Relaxed structures from a DFT study of the etch step (*Ge)(*GeH)(*Si)Si(OH) + HF(g) + HF(g) → (*Ge)(*GeH)SiF(OH) + *SiH + HF(g) (HF breaking the Si-Si back bond, with a second HF as the proton's relay) on Si0.5Ge0.5(100), with OH on each dimer's Si and H on its Ge, on alternate sides of the row

They can include metastable forms, forms that only their symmetry keeps from distorting, and reference structures, such as a clean host or a free molecule. Many lattices were held, and may come from another functional. Learned potentials proposed many of the starting structures, and made any amorphous part.

A slab (2 F, 28 Ge, 26 H, 4 O and 28 Si atoms), relaxed in r2SCAN+rVV10 with the first 32 atoms held:
88
Lattice="11.0667 0 0 0 11.0667 0 0 0 27.5" pbc="T T F"
H 3.598 0.842 6.015
H 9.121 0.841 6.005
H 4.704 1.916 6.021
H 10.257 1.954 6.036
H 0.807 3.582 6.037
H 6.372 3.599 6.017
H 1.93 4.685 6.029
H 7.483 4.721 6.046
H 9.133 6.326 6.044
H 3.584 6.371 6
H 4.724 7.489 6.036
H 10.237 7.505 6.044
H 0.831 9.102 6.049
H 6.342 9.119 6.042
H 1.928 10.234 6.017
H 7.467 10.225 6.018
Ge 2.767 0 6.959
Ge 8.3 0 6.959
Si 0 2.767 6.959
Ge 5.533 2.767 6.959
Ge 2.767 5.533 6.959
Si 8.3 5.533 6.959
Si 0 8.3 6.959
Si 5.533 8.3 6.959
Si 1.383 1.383 8.343
Ge 6.917 1.383 8.343
Si 4.15 4.15 8.343
Ge 9.683 4.15 8.343
Si 1.383 6.917 8.343
Si 6.917 6.917 8.343
Ge 4.15 9.683 8.343
Ge 9.683 9.683 8.343
Si 2.72 2.814 9.672
Si 0.051 5.519 9.702
Ge 5.545 5.521 9.728
Ge 2.756 8.275 9.748
Si 8.251 8.304 9.688
Si 5.546 11.05 9.716
Ge 11.065 0.045 9.763
Ge 8.335 2.737 9.794
Ge 4.114 1.393 10.988
Ge 9.66 6.903 10.99
Si 1.365 4.135 11.13
Si 6.942 4.153 11.087
Si 1.394 9.701 11.062
Si 9.717 1.395 11.239
Ge 4.17 6.904 11.223
Ge 6.898 9.667 11.171
Ge 5.537 2.76 12.399
Si 8.292 5.538 12.38
Ge 11.042 8.332 12.375
Si 2.764 11.059 12.356
Si 0.04 2.776 12.57
Ge 2.728 5.493 12.623
Si 5.534 8.296 12.645
Ge 8.328 11.055 12.64
Si 1.45 1.304 13.805
Si 4.07 9.76 13.824
Ge 9.661 4.24 13.881
Si 7.003 6.852 13.856
Ge 1.288 6.993 13.931
Si 9.749 9.606 13.927
Ge 6.819 1.398 13.975
Ge 4.209 4.073 13.978
Si 6.109 5.049 15.079
Ge 2.212 8.932 15.098
Si 0.454 10.641 15.057
Si 4.987 0.386 15.156
Ge 3.26 2.145 15.163
Ge 7.807 3.285 15.165
Si 10.572 6.039 15.19
Ge 8.814 7.766 15.164
O 11.056 0.01 16.587
H 2.805 2.489 16.605
H 8.174 2.994 16.637
H 8.361 8.152 16.589
H 2.537 8.686 16.589
O 5.805 5.591 16.673
O 11.002 5.595 16.717
O 5.34 10.95 16.69
H 5.326 6.94 16.902
H 5.234 10.008 16.875
H 0.847 5.789 16.976
F 4.818 7.782 17.049
H 0.586 0.58 17.082
H 3.366 6.855 17.117
H 5.268 4.996 17.213
F 2.853 6.061 17.153

A slab (2 F, 28 Ge, 26 H, 4 O and 28 Si atoms), relaxed in r2SCAN+rVV10 with the first 32 atoms held:
88
Lattice="11.0667 0 0 0 11.0667 0 0 0 27.5" pbc="T T F"
H 3.598 0.842 6.015
H 9.121 0.841 6.005
H 4.704 1.916 6.021
H 10.257 1.954 6.036
H 0.807 3.582 6.037
H 6.372 3.599 6.017
H 1.93 4.685 6.029
H 7.483 4.721 6.046
H 9.133 6.326 6.044
H 3.584 6.371 6
H 4.724 7.489 6.036
H 10.237 7.505 6.044
H 0.831 9.102 6.049
H 6.342 9.119 6.042
H 1.928 10.234 6.017
H 7.467 10.225 6.018
Ge 2.767 0 6.959
Ge 8.3 0 6.959
Si 0 2.767 6.959
Ge 5.533 2.767 6.959
Ge 2.767 5.533 6.959
Si 8.3 5.533 6.959
Si 0 8.3 6.959
Si 5.533 8.3 6.959
Si 1.383 1.383 8.343
Ge 6.917 1.383 8.343
Si 4.15 4.15 8.343
Ge 9.683 4.15 8.343
Si 1.383 6.917 8.343
Si 6.917 6.917 8.343
Ge 4.15 9.683 8.343
Ge 9.683 9.683 8.343
Si 2.718 2.814 9.677
Si 0.05 5.516 9.706
Ge 5.546 5.524 9.725
Ge 2.76 8.274 9.748
Si 8.251 8.298 9.688
Si 5.544 11.048 9.708
Ge 11.065 0.049 9.762
Ge 8.336 2.74 9.796
Ge 4.11 1.379 10.98
Ge 9.659 6.903 11
Si 1.364 4.14 11.142
Si 6.932 4.153 11.085
Si 1.399 9.704 11.053
Si 9.717 1.399 11.241
Ge 4.179 6.902 11.224
Ge 6.902 9.671 11.16
Ge 5.544 2.737 12.379
Si 8.288 5.517 12.398
Ge 11.052 8.337 12.365
Si 2.758 11.06 12.36
Si 0.023 2.783 12.585
Ge 2.728 5.512 12.624
Si 5.509 8.336 12.643
Ge 8.337 11.044 12.638
Si 1.427 1.291 13.802
Si 7.137 7.027 13.78
Si 4.051 9.772 13.846
Ge 4.156 4.002 13.914
Ge 9.647 4.249 13.926
Ge 1.302 7.016 13.916
Si 9.788 9.622 13.922
Ge 6.827 1.386 13.96
H 6.361 6.096 14.814
Si 4.989 0.409 15.141
Ge 3.224 2.122 15.15
Ge 2.227 8.916 15.139
Si 0.472 10.638 15.081
Ge 7.846 3.203 15.24
Si 10.642 6.034 15.215
Ge 8.903 7.799 15.209
F 4.239 6.891 15.333
Si 5.872 4.622 15.427
H 3.529 6.333 15.955
O 11.009 0.035 16.58
H 2.796 2.519 16.58
F 2.869 5.611 16.632
H 8.351 8.206 16.588
H 2.59 8.622 16.61
H 8.29 2.801 16.659
O 0.128 5.607 16.691
O 5.47 11.02 16.655
H 1.11 5.605 16.778
O 5.439 4.83 16.969
H 0.519 0.598 17.107
H 4.497 5.099 17.088
H 5.008 10.28 17.063

A slab (2 F, 28 Ge, 26 H, 4 O and 28 Si atoms), relaxed in r2SCAN+rVV10 with the first 32 atoms held:
88
Lattice="11.0667 0 0 0 11.0667 0 0 0 27.5" pbc="T T F"
H 3.598 0.842 6.015
H 9.121 0.841 6.005
H 4.704 1.916 6.021
H 10.257 1.954 6.036
H 0.807 3.582 6.037
H 6.372 3.599 6.017
H 1.93 4.685 6.029
H 7.483 4.721 6.046
H 9.133 6.326 6.044
H 3.584 6.371 6
H 4.724 7.489 6.036
H 10.237 7.505 6.044
H 0.831 9.102 6.049
H 6.342 9.119 6.042
H 1.928 10.234 6.017
H 7.467 10.225 6.018
Ge 2.767 0 6.959
Ge 8.3 0 6.959
Si 0 2.767 6.959
Ge 5.533 2.767 6.959
Ge 2.767 5.533 6.959
Si 8.3 5.533 6.959
Si 0 8.3 6.959
Si 5.533 8.3 6.959
Si 1.383 1.383 8.343
Ge 6.917 1.383 8.343
Si 4.15 4.15 8.343
Ge 9.683 4.15 8.343
Si 1.383 6.917 8.343
Si 6.917 6.917 8.343
Ge 4.15 9.683 8.343
Ge 9.683 9.683 8.343
Si 5.538 0.006 9.709
Si 2.725 2.812 9.685
Si 0.068 5.511 9.711
Ge 5.539 5.521 9.726
Ge 2.757 8.263 9.745
Si 8.261 8.298 9.683
Ge 11.061 0.046 9.764
Ge 8.321 2.74 9.795
Ge 4.127 1.411 11.019
Ge 9.677 6.898 10.988
Si 1.395 9.691 11.047
Si 6.924 4.154 11.092
Ge 6.914 9.701 11.125
Si 9.705 1.4 11.234
Si 1.382 4.13 11.163
Ge 4.173 6.899 11.228
Si 2.752 11.052 12.338
Si 8.281 5.544 12.359
Ge 11.057 8.324 12.378
Ge 5.547 2.777 12.458
Si 0.003 2.78 12.58
Si 5.539 8.362 12.566
Ge 8.335 11.048 12.643
Ge 2.763 5.48 12.68
Si 7.028 6.962 13.734
Si 1.375 1.24 13.769
Si 4.074 9.766 13.795
Ge 9.616 4.264 13.894
Ge 1.292 6.979 13.947
Si 9.751 9.582 13.931
Ge 6.841 1.39 14.001
Ge 4.18 3.996 14.08
H 6.122 6.035 14.466
Si 4.976 0.385 15.139
Ge 3.155 2.04 15.122
Ge 2.257 8.896 15.108
Si 0.457 10.587 15.072
Si 10.543 6.061 15.195
Ge 8.777 7.774 15.161
Ge 7.905 3.186 15.289
Si 5.794 4.249 15.882
H 2.682 2.359 16.571
H 8.505 2.666 16.612
H 8.301 8.172 16.571
H 2.692 8.578 16.565
O 0.003 11.061 16.593
O 10.95 5.633 16.736
F 5.632 5.682 16.671
O 5.406 10.943 16.654
H 0.549 0.661 17.023
H 0.822 5.663 16.958
H 3.905 5.85 17.016
H 4.882 10.228 17.03
O 5.403 3.162 17.053
F 3.015 5.564 17.096
H 4.522 3.193 17.446

A slab (2 F, 28 Ge, 26 H, 4 O and 28 Si atoms), relaxed in r2SCAN+rVV10 with the first 32 atoms held:
88
Lattice="11.0667 0 0 0 11.0667 0 0 0 27.5" pbc="T T F"
H 3.598 0.842 6.015
H 9.121 0.841 6.005
H 4.704 1.916 6.021
H 10.257 1.954 6.036
H 0.807 3.582 6.037
H 6.372 3.599 6.017
H 1.93 4.685 6.029
H 7.483 4.721 6.046
H 9.133 6.326 6.044
H 3.584 6.371 6
H 4.724 7.489 6.036
H 10.237 7.505 6.044
H 0.831 9.102 6.049
H 6.342 9.119 6.042
H 1.928 10.234 6.017
H 7.467 10.225 6.018
Ge 2.767 0 6.959
Ge 8.3 0 6.959
Si 0 2.767 6.959
Ge 5.533 2.767 6.959
Ge 2.767 5.533 6.959
Si 8.3 5.533 6.959
Si 0 8.3 6.959
Si 5.533 8.3 6.959
Si 1.383 1.383 8.343
Ge 6.917 1.383 8.343
Si 4.15 4.15 8.343
Ge 9.683 4.15 8.343
Si 1.383 6.917 8.343
Si 6.917 6.917 8.343
Ge 4.15 9.683 8.343
Ge 9.683 9.683 8.343
Si 5.535 0.012 9.708
Si 2.728 2.812 9.686
Si 0.071 5.509 9.716
Ge 5.533 5.523 9.725
Ge 2.754 8.265 9.744
Si 8.266 8.292 9.679
Ge 11.062 0.044 9.763
Ge 8.32 2.743 9.794
Ge 4.125 1.414 11.028
Ge 9.674 6.89 10.993
Si 6.916 4.152 11.089
Si 1.391 9.686 11.052
Ge 6.913 9.698 11.105
Si 9.712 1.406 11.226
Si 1.396 4.132 11.171
Ge 4.165 6.901 11.23
Si 2.746 11.052 12.342
Si 8.267 5.538 12.357
Ge -0.001 8.303 12.388
Ge 5.551 2.78 12.472
Si 5.533 8.371 12.548
Si 0.014 2.783 12.576
Ge 8.345 11.034 12.608
Ge 2.773 5.483 12.707
Si 7.01 6.973 13.716
Si 1.387 1.252 13.78
Si 4.064 9.755 13.792
Ge 9.614 4.255 13.875
Si 9.761 9.592 13.911
Ge 6.851 1.346 13.968
Ge 1.281 6.963 13.987
Ge 4.224 4.021 14.131
H 6.085 6.078 14.463
Si 4.989 0.364 15.129
Ge 3.186 2.042 15.126
Ge 8.755 7.803 15.128
Ge 2.252 8.892 15.12
Si 0.459 10.593 15.073
Si 10.493 6.064 15.202
Ge 7.955 3.094 15.255
Si 5.907 4.198 15.912
H 8.276 8.206 16.537
H 2.721 2.332 16.588
H 8.585 2.559 16.56
H 2.696 8.594 16.576
O 5.428 10.927 16.642
O 11.05 11.057 16.591
F 6.129 5.613 16.72
O 10.895 5.655 16.743
H 0.537 0.634 17.045
H 4.913 10.208 17.021
O 5.448 3.172 17.107
H 10.141 5.576 17.348
H 4.533 3.138 17.404
H 7.545 5.703 17.634
F 8.379 5.614 18.058

A slab (2 F, 28 Ge, 26 H, 4 O and 28 Si atoms), relaxed in r2SCAN+rVV10 with the first 32 atoms held:
88
Lattice="11.0667 0 0 0 11.0667 0 0 0 27.5" pbc="T T F"
H 3.598 0.842 6.015
H 9.121 0.841 6.005
H 4.704 1.916 6.021
H 10.257 1.954 6.036
H 0.807 3.582 6.037
H 6.372 3.599 6.017
H 1.93 4.685 6.029
H 7.483 4.721 6.046
H 9.133 6.326 6.044
H 3.584 6.371 6
H 4.724 7.489 6.036
H 10.237 7.505 6.044
H 0.831 9.102 6.049
H 6.342 9.119 6.042
H 1.928 10.234 6.017
H 7.467 10.225 6.018
Ge 2.767 0 6.959
Ge 8.3 0 6.959
Si 0 2.767 6.959
Ge 5.533 2.767 6.959
Ge 2.767 5.533 6.959
Si 8.3 5.533 6.959
Si 0 8.3 6.959
Si 5.533 8.3 6.959
Si 1.383 1.383 8.343
Ge 6.917 1.383 8.343
Si 4.15 4.15 8.343
Ge 9.683 4.15 8.343
Si 1.383 6.917 8.343
Si 6.917 6.917 8.343
Ge 4.15 9.683 8.343
Ge 9.683 9.683 8.343
Si 2.716 2.813 9.675
Si 0.045 5.518 9.704
Ge 5.544 5.523 9.725
Ge 2.759 8.274 9.746
Si 8.253 8.304 9.692
Si 5.546 11.05 9.715
Ge -0.001 0.045 9.762
Ge 8.338 2.736 9.794
Ge 4.111 1.385 10.987
Ge 9.658 6.902 10.999
Si 1.35 4.128 11.133
Si 6.946 4.159 11.079
Si 1.395 9.698 11.058
Si 9.719 1.393 11.24
Ge 4.172 6.905 11.221
Ge 6.903 9.676 11.174
Ge 5.536 2.766 12.377
Si 8.284 5.539 12.389
Ge 11.053 8.328 12.376
Si 2.761 11.052 12.36
Si 0.025 2.766 12.591
Ge 2.719 5.487 12.604
Si 5.545 8.3 12.638
Ge 8.345 11.057 12.656
Si 1.44 1.279 13.818
Si 4.07 9.744 13.821
Ge 4.197 4.065 13.938
Ge 9.64 4.241 13.904
Si 6.997 6.859 13.861
Ge 1.303 6.985 13.924
Si 9.769 9.596 13.938
Ge 6.845 1.448 13.965
Si 4.987 0.423 15.069
Ge 3.249 2.157 15.147
Si 5.993 5.127 15.105
Ge 2.255 8.881 15.137
Si 0.483 10.599 15.09
Ge 7.74 3.369 15.213
Si 10.586 6.041 15.188
Ge 8.823 7.757 15.167
H 2.842 2.472 16.607
O 5.378 5.664 16.582
H 8.4 8.144 16.598
H 2.67 8.541 16.585
O 5.361 10.853 16.604
O 11.058 11.052 16.609
H 8.124 3.012 16.669
F 2.847 5.482 16.655
H 3.812 5.563 16.694
O 11.017 5.636 16.724
H 5.6 6.585 16.812
H 5.528 9.338 16.811
H 0.903 5.578 16.887
F 5.642 8.379 16.899
H 0.598 0.529 17.12
H 5.894 0.339 17.186

A slab (2 F, 28 Ge, 26 H, 4 O and 28 Si atoms), relaxed in r2SCAN+rVV10 with the first 32 atoms held:
88
Lattice="11.0667 0 0 0 11.0667 0 0 0 27.5" pbc="T T F"
H 3.598 0.842 6.015
H 9.121 0.841 6.005
H 4.704 1.916 6.021
H 10.257 1.954 6.036
H 0.807 3.582 6.037
H 6.372 3.599 6.017
H 1.93 4.685 6.029
H 7.483 4.721 6.046
H 9.133 6.326 6.044
H 3.584 6.371 6
H 4.724 7.489 6.036
H 10.237 7.505 6.044
H 0.831 9.102 6.049
H 6.342 9.119 6.042
H 1.928 10.234 6.017
H 7.467 10.225 6.018
Ge 2.767 0 6.959
Ge 8.3 0 6.959
Si 0 2.767 6.959
Ge 5.533 2.767 6.959
Ge 2.767 5.533 6.959
Si 8.3 5.533 6.959
Si 0 8.3 6.959
Si 5.533 8.3 6.959
Si 1.383 1.383 8.343
Ge 6.917 1.383 8.343
Si 4.15 4.15 8.343
Ge 9.683 4.15 8.343
Si 1.383 6.917 8.343
Si 6.917 6.917 8.343
Ge 4.15 9.683 8.343
Ge 9.683 9.683 8.343
Si 2.718 2.814 9.676
Si 0.05 5.517 9.704
Ge 5.535 5.528 9.724
Ge 2.756 8.276 9.747
Si 8.256 8.305 9.691
Si 5.546 11.051 9.715
Ge 0.003 0.038 9.765
Ge 8.337 2.737 9.79
Ge 4.111 1.387 10.988
Ge 9.668 6.907 10.995
Si 1.361 4.134 11.137
Si 6.938 4.159 11.067
Si 1.394 9.69 11.07
Si 9.724 1.396 11.232
Ge 4.159 6.907 11.227
Ge 6.904 9.676 11.171
Ge 5.532 2.776 12.378
Si 8.279 5.543 12.362
Ge -0.001 8.307 12.4
Si 2.763 11.053 12.361
Si 0.037 2.765 12.579
Ge 2.719 5.49 12.633
Si 5.536 8.305 12.63
Ge 8.351 11.058 12.641
Si 1.45 1.286 13.821
Si 6.993 6.862 13.831
Si 4.067 9.744 13.825
Ge 6.846 1.44 13.946
Ge 9.641 4.243 13.858
Si 9.776 9.609 13.93
Ge 4.212 4.075 13.96
Ge 1.307 6.974 13.988
Si 4.993 0.424 15.067
Si 6.038 5.126 15.102
Ge 8.802 7.778 15.132
Si 0.487 10.609 15.092
Ge 3.259 2.163 15.155
Ge 7.761 3.359 15.176
Si 10.536 6.038 15.178
Ge 2.259 8.89 15.162
F 2.958 5.54 16.498
O 11.056 0.007 16.608
H 2.849 2.465 16.616
H 8.164 3.023 16.637
H 3.899 5.589 16.647
O 5.532 5.652 16.616
H 8.372 8.141 16.57
H 2.68 8.578 16.612
O 5.383 10.856 16.599
O 10.934 5.608 16.722
H 5.716 6.588 16.811
H 5.532 9.338 16.828
F 5.623 8.38 16.945
H 0.617 0.523 17.124
H 5.917 0.345 17.176
H 10.251 5.178 17.244

A slab (2 F, 28 Ge, 26 H, 4 O and 28 Si atoms), relaxed in r2SCAN+rVV10 with the first 32 atoms held:
88
Lattice="11.0667 0 0 0 11.0667 0 0 0 27.5" pbc="T T F"
H 3.598 0.842 6.015
H 9.121 0.841 6.005
H 4.704 1.916 6.021
H 10.257 1.954 6.036
H 0.807 3.582 6.037
H 6.372 3.599 6.017
H 1.93 4.685 6.029
H 7.483 4.721 6.046
H 9.133 6.326 6.044
H 3.584 6.371 6
H 4.724 7.489 6.036
H 10.237 7.505 6.044
H 0.831 9.102 6.049
H 6.342 9.119 6.042
H 1.928 10.234 6.017
H 7.467 10.225 6.018
Ge 2.767 0 6.959
Ge 8.3 0 6.959
Si 0 2.767 6.959
Ge 5.533 2.767 6.959
Ge 2.767 5.533 6.959
Si 8.3 5.533 6.959
Si 0 8.3 6.959
Si 5.533 8.3 6.959
Si 1.383 1.383 8.343
Ge 6.917 1.383 8.343
Si 4.15 4.15 8.343
Ge 9.683 4.15 8.343
Si 1.383 6.917 8.343
Si 6.917 6.917 8.343
Ge 4.15 9.683 8.343
Ge 9.683 9.683 8.343
Si 2.72 2.812 9.67
Si 0.046 5.52 9.707
Ge 5.536 5.533 9.726
Ge 2.757 8.277 9.747
Si 8.254 8.299 9.689
Si 5.547 11.046 9.718
Ge 0.003 0.042 9.763
Ge 8.332 2.742 9.793
Ge 4.112 1.389 10.986
Ge 9.652 6.899 11.005
Si 1.369 4.136 11.127
Si 6.939 4.169 11.075
Si 1.396 9.695 11.067
Si 9.718 1.395 11.227
Ge 4.168 6.919 11.23
Ge 6.898 9.656 11.172
Ge 5.524 2.787 12.375
Si 8.266 5.547 12.397
Ge 11.046 8.325 12.384
Si 2.769 11.053 12.363
Si 0.04 2.77 12.559
Ge 2.732 5.495 12.619
Ge 8.341 11.044 12.624
Si 5.548 8.289 12.667
Si 1.44 1.294 13.801
Si 4.075 9.753 13.843
Ge 6.847 1.432 13.915
Ge 9.653 4.226 13.858
Si 6.976 6.83 13.914
Ge 1.294 6.983 13.942
Si 9.755 9.601 13.932
Ge 4.23 4.104 13.974
Si 4.979 0.472 15.054
Ge 3.238 2.191 15.125
Ge 2.227 8.913 15.128
Si 0.46 10.631 15.071
Ge 7.807 3.294 15.161
Si 6.087 5.033 15.201
Si 10.549 6.021 15.163
Ge 8.81 7.768 15.165
O 11.044 0.022 16.592
H 2.829 2.477 16.592
H 8.208 2.913 16.605
H 8.413 8.149 16.606
H 2.601 8.605 16.595
O 5.352 11.014 16.639
O 10.928 5.448 16.67
O 5.834 5.247 16.802
H 5.511 9.617 16.96
H 0.545 0.645 17.057
H 5.107 5.8 17.14
F 5.641 8.649 17.133
H 5.874 0.551 17.179
H 0.376 6.022 17.246
H 4.563 7.686 17.621
F 4.017 6.931 17.838

A slab (2 F, 28 Ge, 26 H, 4 O and 28 Si atoms), relaxed in r2SCAN+rVV10 with the first 32 atoms held:
88
Lattice="11.0667 0 0 0 11.0667 0 0 0 27.5" pbc="T T F"
H 3.598 0.842 6.015
H 9.121 0.841 6.005
H 4.704 1.916 6.021
H 10.257 1.954 6.036
H 0.807 3.582 6.037
H 6.372 3.599 6.017
H 1.93 4.685 6.029
H 7.483 4.721 6.046
H 9.133 6.326 6.044
H 3.584 6.371 6
H 4.724 7.489 6.036
H 10.237 7.505 6.044
H 0.831 9.102 6.049
H 6.342 9.119 6.042
H 1.928 10.234 6.017
H 7.467 10.225 6.018
Ge 2.767 0 6.959
Ge 8.3 0 6.959
Si 0 2.767 6.959
Ge 5.533 2.767 6.959
Ge 2.767 5.533 6.959
Si 8.3 5.533 6.959
Si 0 8.3 6.959
Si 5.533 8.3 6.959
Si 1.383 1.383 8.343
Ge 6.917 1.383 8.343
Si 4.15 4.15 8.343
Ge 9.683 4.15 8.343
Si 1.383 6.917 8.343
Si 6.917 6.917 8.343
Ge 4.15 9.683 8.343
Ge 9.683 9.683 8.343
Si 2.719 2.813 9.673
Si 0.053 5.516 9.704
Ge 5.533 5.531 9.724
Ge 2.752 8.278 9.747
Si 8.255 8.304 9.689
Si 5.545 11.054 9.718
Ge 0.003 0.039 9.766
Ge 8.334 2.736 9.791
Ge 4.105 1.388 10.993
Ge 9.668 6.906 10.991
Si 1.364 4.13 11.135
Si 6.931 4.158 11.067
Si 1.394 9.692 11.075
Si 9.72 1.393 11.232
Ge 4.16 6.913 11.226
Ge 6.904 9.673 11.169
Ge 5.528 2.776 12.386
Si 8.284 5.536 12.353
Ge 11.05 8.316 12.399
Si 2.765 11.051 12.371
Si 0.039 2.76 12.573
Ge 2.716 5.498 12.626
Si 5.532 8.31 12.636
Ge 8.341 11.058 12.642
Si 1.444 1.283 13.824
Ge 9.643 4.234 13.846
Si 6.997 6.855 13.819
Si 4.077 9.759 13.844
Ge 6.827 1.424 13.947
Si 9.761 9.608 13.94
Ge 4.194 4.074 13.973
Ge 1.289 6.976 13.975
Si 5.002 0.418 15.129
Si 6.074 5.083 15.061
Ge 8.806 7.756 15.139
Si 0.48 10.605 15.098
Ge 3.253 2.149 15.161
Ge 7.785 3.321 15.154
Si 10.536 6 15.189
Ge 2.26 8.889 15.151
H 2.814 2.485 16.606
H 8.161 3.011 16.622
O 5.652 5.609 16.629
H 8.328 8.119 16.569
H 2.681 8.564 16.599
O 5.372 10.909 16.64
O 11.043 11.05 16.613
O 10.821 5.426 16.693
H 6.214 6.293 17.014
H 0.589 0.497 17.148
H 5.873 0.424 17.221
H 0.472 5.814 17.23
H 4.531 5.177 17.45
F 3.767 4.865 17.993
H 2.579 5.804 18.06
F 1.823 6.392 18.089

A slab (1 F, 28 Ge, 25 H, 4 O and 28 Si atoms), relaxed in r2SCAN+rVV10 with the first 32 atoms held:
86
Lattice="11.0667 0 0 0 11.0667 0 0 0 27.5" pbc="T T F"
H 3.598 0.842 6.015
H 9.121 0.841 6.005
H 4.704 1.916 6.021
H 10.257 1.954 6.036
H 0.807 3.582 6.037
H 6.372 3.599 6.017
H 1.93 4.685 6.029
H 7.483 4.721 6.046
H 9.133 6.326 6.044
H 3.584 6.371 6
H 4.724 7.489 6.036
H 10.237 7.505 6.044
H 0.831 9.102 6.049
H 6.342 9.119 6.042
H 1.928 10.234 6.017
H 7.467 10.225 6.018
Ge 2.767 0 6.959
Ge 8.3 0 6.959
Si 0 2.767 6.959
Ge 5.533 2.767 6.959
Ge 2.767 5.533 6.959
Si 8.3 5.533 6.959
Si 0 8.3 6.959
Si 5.533 8.3 6.959
Si 1.383 1.383 8.343
Ge 6.917 1.383 8.343
Si 4.15 4.15 8.343
Ge 9.683 4.15 8.343
Si 1.383 6.917 8.343
Si 6.917 6.917 8.343
Ge 4.15 9.683 8.343
Ge 9.683 9.683 8.343
Si 5.536 0.009 9.71
Si 2.727 2.81 9.685
Si 0.069 5.51 9.715
Ge 5.533 5.528 9.725
Ge 2.754 8.266 9.744
Si 8.262 8.294 9.681
Ge -0.001 0.043 9.764
Ge 8.321 2.741 9.792
Ge 4.123 1.409 11.027
Ge 9.671 6.894 10.993
Si 6.913 4.152 11.081
Si 1.398 9.688 11.056
Ge 6.912 9.697 11.115
Si 9.709 1.401 11.224
Si 1.395 4.132 11.166
Ge 4.164 6.905 11.232
Si 8.271 5.528 12.354
Ge 11.061 8.311 12.385
Si 2.758 11.044 12.354
Ge 5.54 2.79 12.457
Si 0.02 2.772 12.566
Si 5.53 8.372 12.566
Ge 8.336 11.043 12.617
Ge 2.775 5.48 12.698
Si 7.024 6.968 13.716
Si 1.392 1.249 13.776
Si 4.069 9.754 13.832
Ge 9.611 4.23 13.867
Si 9.762 9.604 13.915
Ge 6.832 1.365 13.958
Ge 1.285 6.968 13.968
Ge 4.222 4.025 14.118
H 6.123 6.074 14.509
Si 4.957 0.407 15.135
Ge 3.16 2.077 15.13
Ge 8.783 7.792 15.122
Ge 2.245 8.883 15.134
Si 0.465 10.595 15.076
Ge 7.923 3.127 15.249
Si 10.503 6.03 15.165
Si 5.877 4.257 15.923
H 8.291 8.161 16.54
H 2.696 2.355 16.581
H 8.551 2.581 16.553
H 6.211 6.388 16.597
H 2.656 8.561 16.59
O 11.065 11.057 16.598
O 10.816 5.473 16.692
O 5.307 10.951 16.666
O 5.91 5.541 16.937
F 5.374 3.115 16.964
H 0.571 0.616 17.054
H 5.548 0.581 17.287
H 0.119 6.094 17.327

A slab (1 F, 28 Ge, 25 H, 4 O and 28 Si atoms), relaxed in r2SCAN+rVV10 with the first 32 atoms held:
86
Lattice="11.0667 0 0 0 11.0667 0 0 0 27.5" pbc="T T F"
H 3.598 0.842 6.015
H 9.121 0.841 6.005
H 4.704 1.916 6.021
H 10.257 1.954 6.036
H 0.807 3.582 6.037
H 6.372 3.599 6.017
H 1.93 4.685 6.029
H 7.483 4.721 6.046
H 9.133 6.326 6.044
H 3.584 6.371 6
H 4.724 7.489 6.036
H 10.237 7.505 6.044
H 0.831 9.102 6.049
H 6.342 9.119 6.042
H 1.928 10.234 6.017
H 7.467 10.225 6.018
Ge 2.767 0 6.959
Ge 8.3 0 6.959
Si 0 2.767 6.959
Ge 5.533 2.767 6.959
Ge 2.767 5.533 6.959
Si 8.3 5.533 6.959
Si 0 8.3 6.959
Si 5.533 8.3 6.959
Si 1.383 1.383 8.343
Ge 6.917 1.383 8.343
Si 4.15 4.15 8.343
Ge 9.683 4.15 8.343
Si 1.383 6.917 8.343
Si 6.917 6.917 8.343
Ge 4.15 9.683 8.343
Ge 9.683 9.683 8.343
Si 5.538 0.006 9.712
Si 2.728 2.809 9.684
Si 0.069 5.51 9.713
Ge 5.533 5.529 9.725
Ge 2.754 8.267 9.744
Si 8.262 8.295 9.681
Ge -0.001 0.043 9.765
Ge 8.32 2.741 9.792
Ge 4.123 1.407 11.025
Ge 9.675 6.896 10.989
Si 6.917 4.156 11.081
Si 1.399 9.689 11.058
Ge 6.911 9.691 11.123
Si 9.707 1.399 11.225
Si 1.393 4.131 11.163
Ge 4.165 6.908 11.232
Si 8.273 5.539 12.351
Ge 11.058 8.314 12.385
Si 2.763 11.042 12.358
Ge 5.54 2.79 12.452
Si 0.019 2.77 12.565
Si 5.533 8.363 12.578
Ge 8.338 11.039 12.621
Ge 2.768 5.485 12.691
Si 7.018 6.951 13.734
Si 1.387 1.245 13.775
Si 4.072 9.751 13.84
Ge 9.614 4.236 13.86
Si 9.753 9.59 13.923
Ge 6.83 1.366 13.957
Ge 1.281 6.969 13.966
Ge 4.205 4.021 14.101
H 6.121 6.025 14.487
Si 4.956 0.412 15.138
Ge 3.155 2.076 15.128
Ge 8.768 7.782 15.139
Ge 2.244 8.882 15.134
Si 0.46 10.588 15.074
Ge 7.914 3.141 15.235
Si 10.499 6.034 15.165
Si 5.868 4.288 15.875
H 2.698 2.362 16.581
H 8.522 2.616 16.559
H 8.301 8.165 16.557
H 2.65 8.559 16.593
O 0.006 11.06 16.6
O 10.83 5.479 16.693
O 5.304 10.991 16.683
O 5.908 5.66 16.781
H 0.586 0.625 17.037
F 5.388 3.167 16.973
H 5.543 0.644 17.278
H 0.157 6.109 17.305
H 5.846 5.511 17.73
